Relaxed structures: Cmcm DyCl3(010) on P21/m Bi2In4S9(100)

2 cells of DyCl3(010) on 1 of Bi2In4S9(100), with [100] along [010]; the film is strained by +3.9% and −4.0% in the plane and −0.5% along its normal. The learned potential PET-MAD placed the film on the substrate, for up to three pairs of terminations. DFT then relaxed up to 6 Å on each side of the interface, with the rest of the substrate held and the rest of the film rigid, and the same atoms of each slab alone.

The interface (8 Bi, 48 Cl, 16 Dy, 16 In and 36 S atoms), relaxed in r2SCAN+rVV10:
124
Lattice="3.9248 0 0 0 16.2439 0 0 0 61.44" pbc="T T F"
S 2.929 5.551 6.839
S 0.951 9.262 7.178
In 2.913 7.963 7.814
In 0.965 4.949 8.251
S 0.971 2.602 8.956
S 0.975 6.978 9.688
In 2.934 2.28 10.589
S 2.94 15.948 10.566
S 2.946 4.433 11.924
In 0.986 6.021 12.005
Bi 0.983 10.197 12.123
Bi 0.981 15.536 12.377
S 2.945 7.961 12.508
S 2.943 11.99 12.458
S 0.981 1.847 12.593
S 0.981 5.819 14.635
S 2.944 16.067 14.559
Bi 2.944 2.405 14.743
S 0.981 9.945 14.691
Bi 2.944 7.592 15.081
In 2.944 11.81 15.132
S 0.981 13.413 15.239
In 0.981 15.569 16.525
S 0.981 1.923 16.553
S 2.944 11.232 17.648
S 2.944 4.731 17.731
S 0.981 7.913 17.702
S 2.944 15.403 18.167
In 0.981 3.848 18.959
In 0.981 10.101 19.04
In 2.944 6.976 19.202
In 2.944 13.229 19.283
S 0.981 1.673 20.075
S 2.944 9.163 20.54
S 0.981 12.346 20.511
S 0.981 5.844 20.594
In 2.944 1.508 21.717
S 2.944 15.154 21.689
S 2.944 3.663 23.003
In 0.981 5.267 23.11
Bi 0.981 9.485 23.161
Bi 0.981 14.671 23.499
S 2.944 7.131 23.55
S 2.944 11.258 23.607
S 0.981 1.01 23.683
S 0.981 9.108 25.736
S 2.943 15.201 25.678
S 0.98 5.077 25.785
Bi 2.944 1.492 25.91
Bi 2.944 6.872 26.144
In 2.938 11.085 26.176
S 0.978 12.658 26.307
S 0.983 1.065 27.735
In 0.99 14.741 27.733
S 2.956 10.149 28.46
S 2.954 14.373 29.383
In 1.021 8.83 30.015
In 2.965 12.013 30.078
S 2.986 7.348 30.21
S 1.003 11.13 31.354
Cl 1.013 15.329 33.081
Cl 1.014 7.208 33.251
Cl 2.977 1.662 33.837
Cl 2.975 12.782 33.841
Cl 2.978 4.663 33.903
Cl 2.975 9.739 33.911
Dy 2.976 15.341 34.9
Dy 2.977 7.206 35.046
Dy 1.015 3.153 35.211
Dy 1.013 11.271 35.167
Cl 1.014 0.591 36.234
Cl 1.013 13.835 36.225
Cl 1.015 5.686 36.337
Cl 1.013 8.734 36.33
Cl 2.978 3.12 37.022
Cl 2.975 11.305 36.984
Cl 2.978 7.208 38.992
Cl 2.978 15.33 38.992
Cl 1.014 1.641 39.717
Cl 1.015 4.65 39.718
Cl 1.014 9.763 39.717
Cl 1.015 12.772 39.718
Dy 1.016 7.207 40.808
Dy 1.016 15.329 40.808
Dy 2.977 3.146 41.03
Dy 2.977 11.268 41.03
Cl 2.978 0.588 42.12
Cl 2.978 5.703 42.121
Cl 2.978 8.71 42.12
Cl 2.978 13.825 42.121
Cl 1.015 3.141 42.846
Cl 1.015 11.263 42.846
Cl 1.016 7.208 44.86
Cl 1.016 15.33 44.86
Cl 2.977 1.641 45.585
Cl 2.977 4.65 45.586
Cl 2.977 9.763 45.585
Cl 2.977 12.772 45.586
Dy 2.978 7.207 46.676
Dy 2.978 15.329 46.676
Dy 1.015 3.146 46.898
Dy 1.015 11.268 46.898
Cl 1.015 0.588 47.988
Cl 1.016 5.703 47.989
Cl 1.015 8.71 47.988
Cl 1.016 13.825 47.989
Cl 2.977 3.141 48.714
Cl 2.977 11.263 48.714
Cl 2.977 7.205 50.69
Cl 2.977 15.327 50.69
Cl 1.015 1.639 51.443
Cl 1.015 4.65 51.442
Cl 1.015 9.761 51.443
Cl 1.015 12.772 51.442
Dy 1.012 7.206 52.493
Dy 1.012 15.328 52.493
Dy 2.977 3.145 52.779
Dy 2.977 11.267 52.779
Cl 2.978 0.578 53.855
Cl 2.977 5.709 53.856
Cl 2.978 8.7 53.855
Cl 2.977 13.831 53.856
Cl 1.015 3.145 54.578
Cl 1.015 11.267 54.578

The strained slab of Cmcm DyCl3(010) alone (48 Cl and 16 Dy atoms), relaxed in r2SCAN+rVV10:
64
Lattice="3.9248 0 0 0 16.2439 0 0 0 34.56" pbc="T T F"
Cl 1.021 7.2 6.565
Cl 1.021 15.322 6.565
Cl 2.983 1.642 7.284
Cl 2.983 4.638 7.284
Cl 2.983 9.764 7.284
Cl 2.983 12.76 7.284
Dy 2.983 7.201 8.363
Dy 2.983 15.323 8.363
Dy 1.02 3.14 8.628
Dy 1.02 11.262 8.628
Cl 1.02 0.587 9.69
Cl 1.021 5.693 9.691
Cl 1.02 8.709 9.69
Cl 1.021 13.815 9.691
Cl 2.983 3.14 10.439
Cl 2.983 11.262 10.439
Cl 2.983 7.203 12.42
Cl 2.983 15.325 12.42
Cl 1.02 1.635 13.145
Cl 1.02 4.644 13.146
Cl 1.02 9.758 13.145
Cl 1.02 12.766 13.146
Dy 1.021 7.201 14.236
Dy 1.021 15.323 14.236
Dy 2.983 3.14 14.458
Dy 2.983 11.262 14.458
Cl 2.983 0.583 15.548
Cl 2.983 5.697 15.549
Cl 2.983 8.705 15.548
Cl 2.983 13.819 15.549
Cl 1.02 3.136 16.274
Cl 1.02 11.258 16.274
Cl 1.021 7.203 18.288
Cl 1.021 15.325 18.288
Cl 2.982 1.635 19.013
Cl 2.982 4.644 19.014
Cl 2.982 9.758 19.013
Cl 2.982 12.766 19.014
Dy 2.983 7.201 20.104
Dy 2.983 15.323 20.104
Dy 1.02 3.14 20.326
Dy 1.02 11.262 20.326
Cl 1.02 0.583 21.416
Cl 1.021 5.697 21.417
Cl 1.02 8.705 21.416
Cl 1.021 13.819 21.417
Cl 2.982 3.136 22.142
Cl 2.982 11.258 22.142
Cl 2.982 7.2 24.118
Cl 2.982 15.322 24.118
Cl 1.02 1.633 24.87
Cl 1.02 4.644 24.87
Cl 1.02 9.755 24.87
Cl 1.02 12.766 24.87
Dy 1.018 7.2 25.921
Dy 1.018 15.322 25.921
Dy 2.982 3.14 26.207
Dy 2.982 11.261 26.207
Cl 2.983 0.572 27.283
Cl 2.982 5.704 27.285
Cl 2.983 8.694 27.283
Cl 2.982 13.825 27.285
Cl 1.02 3.139 28.006
Cl 1.02 11.261 28.006
